Relaxed crystal structures

CeCuSi (P63/mmc), relaxed in PBE:
{"group": "P6_3/mmc", "cell": {"a": 4.144, "c": 8.047}, "sites": [["Ce", "2a", 0, 0, 0], ["Cu", "2c", "1/3", "2/3", 0.25], ["Si", "2d", "1/3", "2/3", 0.75]]}

CeZnSi (P63/mmc), relaxed in PBE:
{"group": "P6_3/mmc", "cell": {"a": 4.165, "c": 8.367}, "sites": [["Ce", "2a", 0, 0, 0], ["Zn", "2c", "1/3", "2/3", 0.25], ["Si", "2d", "1/3", "2/3", 0.75]]}

CeAgSi2 (Cmcm), relaxed in PBE:
{"group": "Cmcm", "cell": {"a": 4.192, "b": 17.718, "c": 4.19}, "sites": [["Ce", "4c", 0, 0.0953, 0.25], ["Ag", "4c", 0, 0.7516, 0.25], ["Si", "4c", 0, 0.3374, 0.25], ["Si", "4c", 0, 0.4682, 0.25]]}

CeScSi (I4/mmm), relaxed in PBE:
{"group": "I4/mmm", "cell": {"a": 4.239, "c": 15.907}, "sites": [["Ce", "4e", 0, 0, 0.3212], ["Sc", "4c", 0, 0.5, 0], ["Si", "4e", 0, 0, 0.1224]]}
